Relaxed surfaces of ScNi2Sn (Fm-3m)

Miller indices refer to the conventional cell with roughly a = 6.2 Å. A slab's termination, or an adsorbate's site, needn't be the most stable one. Unless it was free, the lattice is the bulk crystal's, which may come from another functional.

A (110) slab (8 Ni, 4 Sc and 4 Sn atoms), relaxed in r2SCAN:
16
Lattice="4.391 0 0 0 6.2098 0 0 0 21.4865" pbc="T T F"
Sc 0 0 7.342
Sn 0 3.105 7.349
Ni 2.196 1.69 7.65
Ni 2.196 4.52 7.65
Ni 0 1.468 9.481
Ni 0 4.742 9.481
Sn 2.196 0 9.648
Sc 2.196 3.105 9.727
Sc 0 0 11.76
Sn 0 3.105 11.838
Ni 2.196 1.637 12.005
Ni 2.196 4.573 12.005
Ni 0 1.415 13.837
Ni 0 4.795 13.837
Sn 2.196 0 14.138
Sc 2.196 3.105 14.144

A (110) slab with H added as an adsorbate (1 H, 16 Ni, 8 Sc and 8 Sn atoms), relaxed in r2SCAN with the first 16 atoms held:
33
Lattice="4.391 6.2098 0 -4.391 6.2098 0 0 0 21.4865" pbc="T T F"
Sc 0 0 6.092
Sn 0 3.105 6.099
Sc 0 6.21 6.092
Sn 0 9.315 6.099
Ni -2.196 4.52 6.4
Ni 2.196 4.52 6.4
Ni -2.196 7.9 6.4
Ni 2.196 7.9 6.4
Ni 0 1.468 8.231
Ni 0 4.742 8.231
Ni 0 7.678 8.231
Ni 0 10.952 8.231
Sn -2.196 6.21 8.398
Sn 2.196 6.21 8.398
Sc -2.196 3.105 8.477
Sc 2.196 3.105 8.477
Sc 0 0.016 10.534
Sn 0 3.104 10.494
Sc 0 6.193 10.534
Sn 0 9.314 10.606
Ni -2.191 4.551 10.787
Ni 2.191 4.551 10.787
Ni -2.2 7.868 10.786
Ni 2.2 7.868 10.786
Ni 0 1.569 12.633
Ni 0 4.64 12.633
Ni 0 7.58 12.597
Ni 0 11.049 12.597
Sn -2.196 6.209 12.879
Sn 2.196 6.209 12.879
Sc -2.15 9.314 12.924
Sc 2.15 9.314 12.924
H 0 3.104 13.487

A (110) slab with CO added as an adsorbate (1 C, 16 Ni, 1 O, 8 Sc and 8 Sn atoms), relaxed in r2SCAN with the first 16 atoms held:
34
Lattice="4.391 6.2098 0 -4.391 6.2098 0 0 0 21.4865" pbc="T T F"
Sc 0 0 6.092
Sn 0 3.105 6.099
Sc 0 6.21 6.092
Sn 0 9.315 6.099
Ni -2.196 4.52 6.4
Ni 2.196 4.52 6.4
Ni -2.196 7.9 6.4
Ni 2.196 7.9 6.4
Ni 0 1.468 8.231
Ni 0 4.742 8.231
Ni 0 7.678 8.231
Ni 0 10.952 8.231
Sn -2.196 6.21 8.398
Sn 2.196 6.21 8.398
Sc -2.196 3.105 8.477
Sc 2.196 3.105 8.477
Sc -0.005 0.014 10.508
Sc -0.005 6.198 10.508
Sn 0.003 3.106 10.561
Sn -0.012 9.316 10.601
Ni -2.191 4.563 10.732
Ni 2.201 7.859 10.732
Ni 2.174 4.53 10.838
Ni -2.217 7.89 10.837
Ni -0.025 7.582 12.581
Ni -0.025 11.049 12.581
Ni -0.035 1.408 12.71
Ni -0.035 4.806 12.71
Sn -2.218 6.19 12.853
Sn 2.174 6.232 12.852
Sc 2.129 9.316 12.915
Sc -2.071 9.315 13.041
C -0.089 3.107 13.648
O 0.827 3.11 14.524

A (110) slab with CO added as an adsorbate (1 C, 16 Ni, 1 O, 8 Sc and 8 Sn atoms), relaxed in r2SCAN with the first 16 atoms held:
34
Lattice="4.391 6.2098 0 -4.391 6.2098 0 0 0 21.4865" pbc="T T F"
Sc 0 0 6.092
Sn 0 3.105 6.099
Sc 0 6.21 6.092
Sn 0 9.315 6.099
Ni -2.196 4.52 6.4
Ni 2.196 4.52 6.4
Ni -2.196 7.9 6.4
Ni 2.196 7.9 6.4
Ni 0 1.468 8.231
Ni 0 4.742 8.231
Ni 0 7.678 8.231
Ni 0 10.952 8.231
Sn -2.196 6.21 8.398
Sn 2.196 6.21 8.398
Sc -2.196 3.105 8.477
Sc 2.196 3.105 8.477
Sc 0 0.035 10.534
Sc 0 6.24 10.499
Sn 0 3.118 10.567
Sn 0 9.332 10.572
Ni -2.199 4.583 10.75
Ni 2.199 4.583 10.75
Ni -2.215 7.904 10.833
Ni 2.215 7.904 10.833
Ni 0 4.841 12.534
Ni 0 7.634 12.589
Ni 0 11.013 12.58
Ni 0 1.606 12.833
Sn -2.203 6.217 12.864
Sn 2.203 6.217 12.864
Sc -2.124 9.367 12.922
Sc 2.124 9.367 12.922
C 0 2.312 14.41
O 0 2.693 15.511
